Relaxed structures from a DFT study of interstitial H in amorphous In-Ga oxide (In:Ga = 2:1)

They can include metastable forms and reference structures, such as a clean host or a free molecule. Learned potentials proposed many of the starting structures, and made any amorphous part.

A periodic cell (Ga24HIn48O108, charge +1), relaxed in HSE06:
181
Lattice="13.109 0 0 0 13.109 0 0 0 13.109" pbc="T T T"
In 10.458 1.128 0.086
O 5.666 6.708 0.083
O 6.338 0.885 0.177
O 1.601 9.838 0.25
In 3.693 10.223 0.191
In 0.3 11.425 0.422
O 8.927 12.682 0.502
O 0.986 5.001 0.583
In 4.329 0.859 0.65
O 8.777 2.18 0.756
O 4.231 3.001 0.762
O 7.099 4.242 0.8
Ga 10.512 9.155 0.929
O 3.459 12.138 0.937
O 0.961 2.09 1.019
O 11.391 7.497 1.007
O 10.833 4.624 1.059
In 7.048 9.694 1.167
In 0.522 7.172 1.418
In 12.736 3.773 1.532
O 11.894 10.293 1.616
In 2.736 4.579 1.651
O 4.863 9.426 1.669
In 9.021 3.95 1.786
O 9.145 10.129 1.802
In 7.5 0.462 1.887
Ga 5.689 3.685 1.873
In 4.771 7.296 1.899
O 2.622 6.807 1.959
O 6.463 11.66 2.027
In 10.359 11.909 1.981
O 8.835 6.048 2.105
O 11.266 0.669 2.166
O 0.918 12.287 2.232
O 4.603 5.067 2.437
Ga 10.746 6.426 2.493
O 6.725 7.891 2.511
O 12.62 5.768 2.649
Ga 2.714 12.391 2.618
In 0.216 1.123 2.676
O 3.693 0.859 2.817
O 6.288 2.253 2.957
O 0.731 8.524 3.003
O 1.667 3.617 3.137
O 12.085 2.892 3.346
O 10.172 8.203 3.286
Ga 7.63 6.631 3.443
O 8.846 0.084 3.452
O 9.193 3.173 3.621
In 12.559 9.982 3.633
In 5.479 10.828 3.652
O 6.661 5.039 3.783
Ga 9.333 9.823 3.752
O 3.37 11.143 3.8
In 2.21 7.407 3.923
In 10.406 1.577 3.969
O 10.757 11.056 3.974
O 4.264 7.115 4.217
O 7.633 10.482 4.247
O 10.67 5.774 4.303
Ga 4.867 5.327 4.444
O 1.079 0.996 4.521
In 4.907 1.276 4.472
In 12.489 4.679 4.487
In 7.485 3.311 4.645
Ga 2.139 2.701 4.682
O 3.818 3.911 4.945
O 0.638 11.272 4.883
O 5.822 12.574 5.001
O 1.071 6.248 5.236
O 7.843 7.189 5.185
In 10.233 7.497 5.318
Ga 2.349 10.694 5.282
In 7.981 12.435 5.271
O 2.425 8.829 5.543
O 12.039 8.847 5.473
O 11.547 0.887 5.602
O 5.264 9.727 5.567
O 9.413 9.383 5.696
O 0.874 3.596 5.79
Ga 0.093 12.918 5.75
O 8.769 1.485 5.883
O 3.327 1.671 5.867
O 6.074 2.402 5.865
In 7.369 9.311 6.049
O 11.377 3.904 6.192
O 5.328 5.858 6.258
In 4.507 7.893 6.281
O 7.981 4.479 6.362
In 0.556 8.052 6.415
In 11.008 10.498 6.528
O 9.584 12.015 6.649
Ga 7.116 6.137 6.735
Ga 1.267 5.087 6.825
O 2.97 11.626 6.754
Ga 10.088 0.621 6.977
In 12.558 2.492 7.049
In 4.282 3.374 6.98
O 7.151 11.243 7.045
In 5.103 11.539 7.031
In 9.877 4.715 7.23
O 9.652 6.827 7.171
O 12.43 11.857 7.172
O 0.786 0.861 7.256
O 6.552 7.953 7.404
In 7.501 2.386 7.479
O 2.92 4.93 7.601
O 0.205 6.398 7.608
In 2.852 0.547 7.658
O 1.019 9.364 7.92
O 4.908 0.306 8.098
O 3.301 7.608 8.07
H 2.476 8.127 8.077
O 10.885 9.287 8.248
O 11.188 1.346 8.297
O 8.504 0.644 8.387
O 5.835 3.275 8.431
O 0.38 3.867 8.469
O 4.521 10.235 8.622
O 3.083 2.377 8.72
O 8.912 3.427 8.674
O 7.154 5.854 8.74
Ga 10.316 7.576 8.756
In 2.523 10.456 8.871
In 8.002 11.748 8.889
In 12.869 13.005 8.94
O 10.659 5.516 9.065
Ga 3.077 6.018 9.058
Ga 7.029 7.795 9.235
In 12.719 5.648 9.445
In 12.616 9.542 9.408
O 2.079 12.443 9.377
Ga 1.514 2.838 9.506
O 7.458 9.736 9.524
Ga 6.048 4.598 9.757
In 9.571 1.814 9.873
O 8.846 7.584 9.94
In 5.44 1.091 9.994
O 11.876 7.636 9.978
O 0.391 1.507 10.097
O 4.497 5.595 10.142
O 12.095 11.452 10.073
In 8.937 5.224 10.191
O 1.613 6.064 10.157
O 6.347 12.258 10.2
O 1.311 9.657 10.454
In 5.531 10.214 10.482
O 5.764 8.015 10.58
O 9.127 11.45 10.791
O 7.664 1.33 10.906
O 5.541 3.014 10.981
O 10.665 0.678 11.145
Ga 2.699 12.584 11.173
O 1.762 3.437 11.299
O 9.554 3.418 11.343
O 7.189 4.953 11.27
In 8.615 9.374 11.323
Ga 10.845 11.947 11.299
O 3.768 11.068 11.371
O 3.814 0.95 11.549
O 12.364 5.208 11.509
Ga 4.62 6.884 11.689
In 3.785 3.511 11.83
Ga 1.372 5.435 11.928
Ga 1.716 8.682 11.898
In 11.42 7.236 11.981
In 7.495 12.544 12.011
O 9.722 5.942 12.097
O 3.496 8.31 12.113
In 0.511 1.695 12.156
In 7.432 2.889 12.238
O 10.636 9.277 12.157
O 1.202 12.806 12.2
Ga 10.902 4.278 12.293
O 6.812 10.522 12.303
O 0.591 7.323 12.425
O 3.264 5.433 12.474
O 11.855 2.671 12.812
O 11.529 12.213 13.004
In 7.722 6.324 13.091
O 8.243 8.318 13.098

A periodic cell (Ga24HIn48O108, charge -1), relaxed in r2SCAN:
181
Lattice="13.109 0 0 0 13.109 0 0 0 13.109" pbc="T T T"
O 6.341 0.968 0.014
In 10.286 1.098 0.02
O 5.734 6.786 0.054
O 8.445 8.373 0.101
In 7.774 6.383 0.161
O 1.612 9.797 0.212
In 3.709 10.238 0.184
In 0.239 11.328 0.439
In 4.303 0.901 0.535
O 0.999 4.999 0.543
O 4.248 3.042 0.692
O 7.138 4.237 0.734
O 8.882 12.594 0.674
O 0.888 1.997 0.843
Ga 10.41 9.085 0.94
O 3.454 12.171 0.873
O 8.744 2.145 0.996
O 11.388 7.464 0.994
O 10.796 4.682 1.164
In 7.083 9.734 1.208
In 0.533 7.183 1.383
In 12.757 3.752 1.487
In 2.773 4.588 1.6
O 11.847 10.239 1.622
O 4.894 9.458 1.69
Ga 5.732 3.68 1.825
In 7.47 0.537 1.917
In 8.967 3.948 1.912
O 2.629 6.803 1.931
In 4.766 7.308 1.888
O 9.118 10.127 1.885
O 6.403 11.744 1.983
In 10.375 11.894 2.017
O 11.253 0.665 2.171
O 8.822 6.074 2.156
O 0.919 12.271 2.181
O 4.657 5.079 2.396
Ga 10.788 6.379 2.466
O 6.755 7.838 2.459
Ga 2.711 12.438 2.55
In 0.201 1.106 2.578
O 12.687 5.771 2.655
O 3.674 0.91 2.754
O 6.28 2.244 2.939
O 1.67 3.523 3.014
O 0.749 8.546 2.952
O 12.086 2.918 3.319
O 10.326 8.27 3.296
O 8.806 0.149 3.548
Ga 7.599 6.599 3.494
In 5.451 10.858 3.619
In 12.464 9.858 3.665
O 3.331 11.168 3.721
O 9.194 3.233 3.789
O 6.689 4.982 3.835
Ga 9.338 9.838 3.796
In 10.412 1.599 3.917
In 2.193 7.402 3.908
O 10.752 11.086 4.027
O 4.269 7.141 4.165
O 7.616 10.508 4.228
O 10.653 5.772 4.268
In 4.895 1.317 4.445
Ga 4.884 5.353 4.427
O 1.003 0.995 4.46
In 12.482 4.697 4.487
Ga 2.1 2.673 4.607
O 0.542 11.287 4.831
In 7.51 3.245 4.893
O 3.778 3.96 4.885
O 5.776 12.582 4.969
O 7.847 7.254 5.18
Ga 2.265 10.736 5.177
O 1.083 6.262 5.256
In 10.31 7.5 5.331
In 7.947 12.498 5.334
O 2.39 8.89 5.449
O 5.245 9.73 5.518
O 11.467 0.953 5.611
O 12.086 8.795 5.558
O 9.426 9.389 5.703
Ga 0.009 12.935 5.69
O 3.265 1.67 5.779
O 0.889 3.605 5.751
O 5.988 2.369 5.977
In 7.356 9.333 6.016
O 8.59 1.492 6.098
O 11.405 3.974 6.22
O 5.314 5.942 6.229
In 4.421 7.937 6.32
O 7.986 4.61 6.402
In 0.706 8.07 6.553
In 11.028 10.486 6.571
Ga 7.104 6.215 6.723
O 2.958 11.586 6.656
Ga 1.226 5.098 6.834
O 9.561 12.018 6.751
In 4.184 3.438 6.926
In 5.087 11.506 6.941
Ga 10.05 0.661 7.047
In 12.575 2.504 7.019
O 7.144 11.262 7.031
O 12.318 11.975 7.135
O 0.789 0.855 7.176
O 9.679 6.856 7.179
In 9.856 4.707 7.275
O 6.547 8.018 7.411
In 2.822 0.485 7.565
O 2.872 5.034 7.624
O 0.093 6.382 7.59
O 0.73 9.711 7.761
In 7.306 2.285 7.931
O 3.062 7.853 7.941
O 4.893 0.257 7.983
O 11.26 1.398 8.298
O 5.719 3.687 8.263
O 10.759 9.361 8.345
O 0.403 3.862 8.462
O 8.676 0.615 8.585
O 3.123 2.341 8.609
O 4.591 10.255 8.588
O 8.953 3.399 8.711
O 7.24 5.995 8.741
In 2.554 10.141 8.659
Ga 10.314 7.583 8.771
In 8.168 11.713 8.839
In 12.967 12.973 8.912
Ga 2.998 6.319 8.957
O 10.618 5.52 9.12
Ga 7.105 7.898 9.221
O 2.097 12.263 9.26
In 12.591 9.533 9.426
Ga 1.625 2.898 9.491
In 12.698 5.622 9.457
O 7.556 9.779 9.508
Ga 5.978 4.863 9.594
In 9.841 1.833 9.935
In 5.175 0.791 9.97
O 0.649 1.452 10.033
O 8.883 7.607 10.012
O 11.879 7.625 9.958
O 6.714 2.109 10.112
O 4.446 5.843 10.058
O 1.572 6.181 10.136
O 12.208 11.431 10.087
In 8.857 5.212 10.222
O 6.474 12.238 10.226
O 1.388 9.471 10.324
In 5.579 10.25 10.457
O 5.861 8.092 10.597
H 5.103 3.128 10.787
O 9.274 11.456 10.806
O 11.303 0.747 11.066
Ga 2.577 12.444 11.079
O 1.782 3.593 11.227
O 7.003 4.757 11.153
In 8.719 9.392 11.332
Ga 10.977 12.003 11.28
O 9.55 3.479 11.353
O 3.814 11.06 11.361
O 3.697 0.832 11.474
O 12.285 5.227 11.543
O 8.722 1.054 11.594
In 3.825 3.691 11.739
Ga 4.676 6.958 11.658
Ga 1.399 5.46 11.886
Ga 1.756 8.643 11.856
In 0.192 1.486 12.043
In 11.415 7.236 11.968
In 7.493 2.731 12.084
O 3.546 8.343 12.137
In 7.589 12.472 12.055
O 1.079 12.634 12.108
O 9.627 5.96 12.152
O 10.731 9.283 12.162
O 6.898 10.462 12.307
Ga 10.832 4.335 12.382
O 0.596 7.319 12.4
O 3.292 5.549 12.488
O 11.71 2.703 12.888
O 11.463 12.213 13.054

A periodic cell (Ga24HIn48O108, charge -1), relaxed in HSE06:
181
Lattice="13.109 0 0 0 13.109 0 0 0 13.109" pbc="T T T"
O 6.354 0.957 0.017
In 10.272 1.112 0.023
O 5.726 6.756 0.052
O 8.395 8.362 0.107
In 7.763 6.382 0.193
O 1.624 9.806 0.2
In 3.711 10.223 0.174
In 0.267 11.332 0.44
In 4.325 0.884 0.521
O 1.017 4.962 0.535
O 4.234 3.021 0.673
O 7.133 4.221 0.724
O 8.902 12.611 0.687
O 0.836 1.978 0.827
O 3.483 12.158 0.858
O 8.747 2.14 1.008
O 11.388 7.432 1.003
Ga 10.422 9.058 0.989
O 10.767 4.663 1.165
In 7.071 9.728 1.21
In 0.532 7.14 1.397
In 12.742 3.736 1.46
In 2.769 4.569 1.623
O 11.875 10.225 1.614
O 4.899 9.433 1.655
Ga 5.716 3.655 1.796
In 7.481 0.538 1.928
In 8.941 3.932 1.923
O 2.623 6.775 1.949
In 4.761 7.29 1.882
O 9.119 10.136 1.864
O 6.42 11.731 2.006
In 10.421 11.871 1.962
O 11.261 0.646 2.178
O 8.805 6.05 2.168
O 0.951 12.286 2.165
O 4.655 5.05 2.399
Ga 10.781 6.334 2.445
O 6.74 7.814 2.455
Ga 2.744 12.421 2.531
In 0.21 1.105 2.577
O 12.688 5.715 2.637
O 3.712 0.879 2.741
O 6.268 2.234 2.907
O 1.693 3.461 3
O 0.726 8.511 2.955
O 12.076 2.916 3.296
O 10.29 8.285 3.267
Ga 7.589 6.6 3.505
O 8.763 0.209 3.592
In 5.469 10.88 3.644
In 12.48 9.871 3.66
O 3.35 11.155 3.714
O 9.181 3.218 3.796
Ga 9.338 9.868 3.781
In 10.414 1.591 3.894
O 6.679 4.994 3.871
In 2.191 7.406 3.912
O 10.762 11.097 3.972
O 4.256 7.141 4.158
O 7.618 10.521 4.243
O 10.674 5.8 4.255
In 4.906 1.316 4.431
Ga 4.877 5.36 4.442
O 0.97 1.009 4.464
In 12.452 4.673 4.479
Ga 2.087 2.679 4.623
O 0.554 11.298 4.818
In 7.519 3.273 4.923
O 3.729 4.019 4.932
O 5.778 12.59 4.989
O 7.87 7.274 5.177
Ga 2.275 10.743 5.173
O 1.07 6.285 5.255
In 10.298 7.523 5.302
O 2.379 8.895 5.447
In 7.936 12.518 5.351
O 12.075 8.822 5.539
O 5.262 9.735 5.537
O 11.446 0.982 5.611
O 0.867 3.624 5.747
O 9.434 9.411 5.688
Ga 13.102 12.949 5.682
O 3.267 1.672 5.753
O 5.961 2.404 5.928
In 7.375 9.358 6.027
O 8.534 1.523 6.186
O 11.401 3.987 6.231
O 5.331 5.997 6.227
In 4.424 7.949 6.312
O 8.009 4.646 6.411
In 0.675 8.083 6.529
In 11.014 10.5 6.575
O 2.977 11.599 6.64
Ga 7.117 6.245 6.719
O 9.571 12.048 6.676
Ga 1.232 5.12 6.818
In 4.172 3.431 6.927
In 12.566 2.517 7.029
In 5.091 11.507 6.962
Ga 10.041 0.672 7.056
O 7.152 11.278 7.06
O 12.32 11.974 7.119
O 0.78 0.863 7.171
O 9.75 6.867 7.164
In 9.868 4.728 7.29
O 6.603 8.04 7.419
In 2.816 0.484 7.546
O 2.864 5.037 7.63
O 0.13 6.404 7.609
O 0.752 9.689 7.771
In 7.329 2.294 7.95
O 4.871 0.249 7.994
O 3.116 7.863 7.955
O 5.725 3.681 8.243
O 11.265 1.397 8.299
O 10.787 9.366 8.333
O 0.38 3.869 8.472
O 8.717 0.577 8.617
O 3.085 2.343 8.571
O 4.585 10.281 8.611
O 8.976 3.397 8.711
O 7.249 6.006 8.747
In 2.56 10.121 8.677
Ga 10.323 7.597 8.773
In 8.133 11.722 8.89
In 12.981 12.968 8.894
Ga 2.998 6.324 8.955
O 10.614 5.538 9.134
Ga 7.117 7.909 9.233
O 2.09 12.255 9.252
In 12.601 9.54 9.42
Ga 1.605 2.896 9.484
In 12.701 5.641 9.462
O 7.557 9.792 9.545
Ga 5.979 4.868 9.568
In 9.848 1.83 9.941
In 5.182 0.776 9.967
O 0.631 1.449 10.039
O 8.891 7.63 10.007
O 11.877 7.643 9.971
O 6.72 2.08 10.078
O 4.453 5.846 10.051
O 1.573 6.192 10.143
O 12.195 11.44 10.065
In 8.855 5.216 10.227
O 1.382 9.466 10.332
O 6.472 12.236 10.254
In 5.581 10.247 10.471
O 5.863 8.099 10.6
H 5.093 3.111 10.8
O 9.278 11.445 10.84
O 11.284 0.747 11.091
O 7.003 4.714 11.118
Ga 2.582 12.431 11.068
O 1.804 3.608 11.2
O 9.543 3.478 11.345
Ga 10.98 12.004 11.28
In 8.71 9.386 11.366
O 3.812 11.041 11.358
O 3.719 0.801 11.46
O 12.257 5.243 11.545
O 8.714 1.059 11.6
In 3.823 3.694 11.741
Ga 4.679 6.956 11.654
Ga 1.425 5.462 11.888
Ga 1.75 8.632 11.862
In 0.158 1.452 12.039
In 11.4 7.229 11.973
In 7.489 2.729 12.055
O 3.539 8.332 12.126
In 7.6 12.472 12.076
O 1.089 12.629 12.1
O 9.6 5.958 12.157
O 10.701 9.243 12.206
O 6.903 10.478 12.322
Ga 10.812 4.338 12.378
O 0.604 7.307 12.426
O 3.302 5.545 12.478
O 11.691 2.706 12.874
O 11.492 12.204 13.048

A periodic cell (Ga24HIn48O108, charge -1), relaxed in r2SCAN:
181
Lattice="13.109 0 0 0 13.109 0 0 0 13.109" pbc="T T T"
O 6.305 0.938 0.145
In 10.466 1.154 0.075
O 5.688 6.737 0.076
O 1.603 9.825 0.223
In 3.714 10.216 0.174
In 0.31 11.425 0.393
In 4.235 0.971 0.516
O 8.903 12.681 0.468
O 1.019 5.006 0.588
O 8.76 2.182 0.781
O 4.423 3.166 0.914
O 7.182 4.334 0.853
Ga 10.542 9.187 0.895
O 3.547 12.151 0.893
O 10.891 4.578 1.003
O 11.384 7.516 1.018
O 0.875 2.059 1.088
In 7.081 9.713 1.156
In 0.539 7.177 1.417
In 12.77 3.768 1.551
O 11.897 10.319 1.622
In 2.8 4.613 1.67
O 4.886 9.455 1.704
In 9.092 3.982 1.783
O 9.166 10.101 1.823
In 7.467 0.494 1.865
In 4.784 7.33 1.894
Ga 5.801 3.837 2.018
O 2.632 6.853 1.977
O 6.496 11.662 2.004
In 10.327 11.926 1.991
O 11.226 0.692 2.174
O 8.935 6.094 2.184
O 0.954 12.299 2.186
O 4.626 5.217 2.513
O 6.763 7.876 2.506
Ga 2.755 12.438 2.541
Ga 10.791 6.515 2.59
In 0.161 1.072 2.721
O 12.607 5.793 2.666
O 3.678 0.923 2.779
O 6.354 2.272 3.003
O 0.717 8.535 2.998
O 1.65 3.686 3.144
O 8.837 0.08 3.434
O 12.081 2.903 3.378
O 10.38 8.283 3.371
Ga 7.645 6.608 3.461
O 9.241 3.251 3.646
In 5.465 10.808 3.609
In 12.482 9.908 3.677
O 3.351 11.161 3.724
O 6.678 4.996 3.756
Ga 9.355 9.821 3.783
In 10.384 1.603 3.993
In 2.213 7.45 3.952
O 10.737 11.092 4.008
O 7.64 10.45 4.219
O 4.264 7.161 4.348
O 10.706 5.803 4.393
O 1.075 1.007 4.537
In 4.9 1.298 4.451
In 12.526 4.687 4.513
Ga 4.854 5.368 4.494
Ga 2.144 2.712 4.666
In 7.515 3.269 4.665
O 3.815 3.908 4.911
O 0.56 11.311 4.856
O 5.827 12.575 4.938
O 7.816 7.167 5.202
Ga 2.293 10.766 5.193
O 1.111 6.266 5.275
In 7.987 12.411 5.26
In 10.349 7.526 5.423
O 2.378 8.93 5.5
O 5.257 9.715 5.527
O 11.535 0.894 5.602
O 12.105 8.828 5.599
O 9.42 9.377 5.72
O 3.322 1.676 5.843
O 0.887 3.596 5.805
Ga 0.068 12.932 5.757
O 8.785 1.466 5.859
O 6.062 2.412 5.891
In 7.345 9.252 6.014
O 11.358 3.858 6.175
O 5.322 5.73 6.319
O 7.991 4.465 6.369
In 4.433 7.933 6.406
In 0.724 8.078 6.593
In 11.04 10.472 6.605
O 2.981 11.642 6.65
O 9.564 11.985 6.729
Ga 1.256 5.097 6.85
Ga 7.096 6.102 6.764
In 5.101 11.532 6.946
Ga 10.121 0.598 6.999
In 4.277 3.42 6.985
O 7.152 11.205 6.98
In 12.562 2.479 7.068
O 0.806 0.858 7.248
In 9.894 4.72 7.232
O 9.586 6.841 7.218
O 12.315 11.973 7.185
O 6.502 7.915 7.407
In 7.495 2.375 7.486
In 2.873 0.498 7.63
O 2.901 4.986 7.64
O 0.076 6.37 7.574
O 0.706 9.708 7.818
O 4.957 0.307 7.975
O 3.051 7.785 7.98
O 11.191 1.367 8.324
O 8.506 0.652 8.373
O 10.728 9.344 8.371
O 5.824 3.214 8.5
O 0.371 3.874 8.46
O 4.562 10.197 8.522
O 3.091 2.371 8.647
O 8.902 3.436 8.676
In 2.533 10.122 8.716
O 7.121 5.82 8.761
Ga 10.272 7.571 8.803
In 8.087 11.692 8.795
Ga 3.048 6.243 8.998
In 12.994 12.941 8.963
O 10.648 5.496 9.086
Ga 7.005 7.762 9.242
O 2.073 12.247 9.255
Ga 1.549 2.865 9.467
In 12.723 5.652 9.457
In 12.543 9.552 9.481
O 7.486 9.692 9.464
Ga 5.961 4.585 9.812
In 5.496 1.11 9.875
In 9.566 1.82 9.865
O 8.808 7.531 9.993
O 11.838 7.623 9.986
O 0.509 1.471 10.091
O 4.461 5.69 10.09
O 6.423 12.223 10.094
In 8.899 5.182 10.194
O 1.599 6.17 10.155
O 12.143 11.463 10.158
O 1.334 9.455 10.359
In 5.552 10.232 10.406
O 5.756 8.034 10.588
O 9.138 11.432 10.762
O 7.608 1.378 10.867
O 5.45 3.05 11.038
Ga 2.739 12.448 11.015
O 10.614 0.658 11.143
O 1.696 3.555 11.216
O 3.987 0.673 11.262
O 7.147 4.949 11.296
In 8.617 9.375 11.295
O 3.743 10.894 11.3
Ga 10.833 11.943 11.32
O 9.537 3.394 11.358
O 12.361 5.215 11.512
Ga 4.614 6.859 11.686
Ga 1.381 5.45 11.906
Ga 1.737 8.641 11.89
In 3.695 3.454 11.959
In 11.41 7.205 12.003
In 7.472 12.563 11.954
O 9.709 5.918 12.106
O 10.674 9.305 12.124
O 1.275 12.737 12.123
In 0.648 1.675 12.172
O 3.494 8.25 12.216
In 7.333 2.882 12.291
Ga 10.934 4.223 12.258
O 6.819 10.522 12.277
O 0.568 7.318 12.432
O 3.275 5.446 12.485
O 11.909 2.63 12.718
H 2.776 1.942 12.844
O 11.528 12.238 13.021
In 7.74 6.334 13.072
O 8.295 8.333 13.102

A periodic cell (Ga24HIn48O108, charge -1), relaxed in HSE06:
181
Lattice="13.109 0 0 0 13.109 0 0 0 13.109" pbc="T T T"
In 10.463 1.143 0.071
O 5.649 6.69 0.072
O 6.314 0.92 0.163
O 1.602 9.852 0.214
In 3.706 10.209 0.17
In 0.322 11.452 0.393
In 4.253 0.966 0.527
O 8.911 12.683 0.487
O 1.013 4.996 0.599
O 8.765 2.192 0.749
O 4.434 3.168 0.912
O 7.192 4.34 0.852
O 10.886 4.514 0.95
Ga 10.593 9.193 0.917
O 3.572 12.145 0.88
O 11.38 7.504 1.044
O 0.831 2.066 1.061
In 7.072 9.698 1.153
In 0.524 7.126 1.438
In 12.752 3.763 1.537
O 11.918 10.343 1.63
In 2.803 4.61 1.67
O 4.89 9.431 1.666
In 9.1 3.984 1.769
O 9.18 10.076 1.813
In 7.471 0.477 1.871
In 4.783 7.317 1.892
Ga 5.803 3.841 2.015
O 2.621 6.84 1.99
O 6.513 11.635 2.03
In 10.328 11.919 1.986
O 11.237 0.675 2.167
O 8.971 6.068 2.249
O 0.988 12.331 2.165
O 4.62 5.207 2.523
O 6.757 7.854 2.498
Ga 2.787 12.426 2.526
Ga 10.787 6.542 2.648
In 0.176 1.084 2.708
O 12.568 5.751 2.67
O 3.727 0.894 2.777
O 6.357 2.286 3.007
O 0.681 8.504 3.001
O 1.685 3.647 3.128
O 8.832 0.086 3.436
O 12.074 2.9 3.361
O 10.389 8.296 3.401
Ga 7.647 6.61 3.471
O 9.23 3.223 3.623
In 5.483 10.818 3.636
In 12.491 9.917 3.687
O 3.372 11.147 3.71
O 6.669 5.009 3.772
Ga 9.36 9.831 3.785
In 2.212 7.474 3.95
In 10.386 1.592 3.97
O 10.741 11.094 3.981
O 7.653 10.459 4.239
O 4.249 7.177 4.331
O 1.055 1.031 4.531
In 4.92 1.293 4.453
In 12.489 4.657 4.522
Ga 4.847 5.388 4.503
O 10.743 5.844 4.457
Ga 2.141 2.726 4.676
In 7.519 3.29 4.661
O 0.578 11.329 4.833
O 5.848 12.583 4.946
O 3.79 3.962 4.971
O 7.833 7.195 5.202
Ga 2.308 10.781 5.186
O 1.121 6.299 5.277
In 7.993 12.422 5.267
In 10.353 7.561 5.456
O 2.365 8.948 5.495
O 5.274 9.716 5.545
O 11.52 0.897 5.586
O 12.105 8.864 5.611
O 9.427 9.402 5.732
Ga 0.06 12.948 5.737
O 3.331 1.682 5.819
O 0.871 3.623 5.801
O 8.764 1.467 5.865
O 6.064 2.432 5.878
In 7.358 9.273 6.03
O 11.347 3.843 6.193
O 5.337 5.819 6.303
O 7.994 4.49 6.358
In 4.456 7.925 6.399
In 0.716 8.098 6.579
In 11.031 10.488 6.629
O 3.017 11.68 6.612
O 9.568 12.005 6.715
Ga 1.278 5.129 6.822
Ga 7.113 6.132 6.763
Ga 10.112 0.618 6.981
In 4.254 3.405 6.995
O 7.154 11.219 6.999
In 5.107 11.535 6.973
In 12.561 2.487 7.092
O 0.803 0.863 7.233
In 9.888 4.725 7.227
O 9.598 6.842 7.228
O 12.334 11.969 7.164
O 6.54 7.94 7.42
In 7.48 2.385 7.477
In 2.874 0.496 7.612
O 2.9 4.989 7.649
O 0.122 6.391 7.59
O 0.734 9.687 7.846
O 4.951 0.312 7.995
O 3.102 7.793 7.991
O 11.173 1.371 8.308
O 8.477 0.655 8.374
O 10.764 9.323 8.361
O 5.812 3.239 8.479
O 0.356 3.872 8.474
O 3.059 2.365 8.611
O 4.553 10.233 8.553
O 8.89 3.435 8.651
O 7.12 5.831 8.768
Ga 10.272 7.567 8.818
In 2.543 10.084 8.761
In 8.061 11.708 8.821
In 13.027 12.912 8.938
Ga 3.042 6.248 9
O 10.648 5.497 9.08
O 2.08 12.23 9.246
Ga 7.006 7.774 9.253
Ga 1.535 2.855 9.462
In 12.724 5.66 9.452
In 12.552 9.533 9.486
O 7.482 9.706 9.49
In 9.548 1.82 9.843
Ga 5.95 4.593 9.802
In 5.499 1.095 9.893
O 8.804 7.542 9.992
O 11.828 7.619 10.011
O 0.506 1.446 10.071
O 4.46 5.707 10.094
O 12.133 11.456 10.124
O 6.424 12.225 10.118
In 8.898 5.183 10.179
O 1.595 6.151 10.164
O 1.325 9.433 10.379
In 5.56 10.237 10.425
O 5.752 8.045 10.595
O 9.144 11.415 10.763
O 7.588 1.375 10.875
O 5.441 3.051 11.027
Ga 2.746 12.445 11.009
O 10.542 0.649 11.142
O 1.704 3.519 11.217
O 3.984 0.672 11.252
O 9.533 3.399 11.309
O 7.151 4.929 11.282
In 8.608 9.373 11.314
O 3.749 10.891 11.306
Ga 10.836 11.954 11.292
O 12.356 5.207 11.502
Ga 4.596 6.864 11.682
Ga 1.375 5.428 11.91
Ga 1.712 8.629 11.919
In 3.698 3.437 11.969
In 11.387 7.178 12.024
In 7.489 12.565 11.965
In 0.643 1.666 12.15
O 9.688 5.908 12.097
O 1.283 12.744 12.114
Ga 10.939 4.184 12.218
O 3.472 8.242 12.211
O 10.645 9.256 12.155
In 7.338 2.881 12.284
O 6.833 10.546 12.289
O 3.254 5.415 12.482
O 0.552 7.306 12.462
O 11.899 2.585 12.652
H 2.794 1.928 12.874
In 7.696 6.316 13.015
O 11.539 12.228 12.99
O 8.198 8.306 13.067
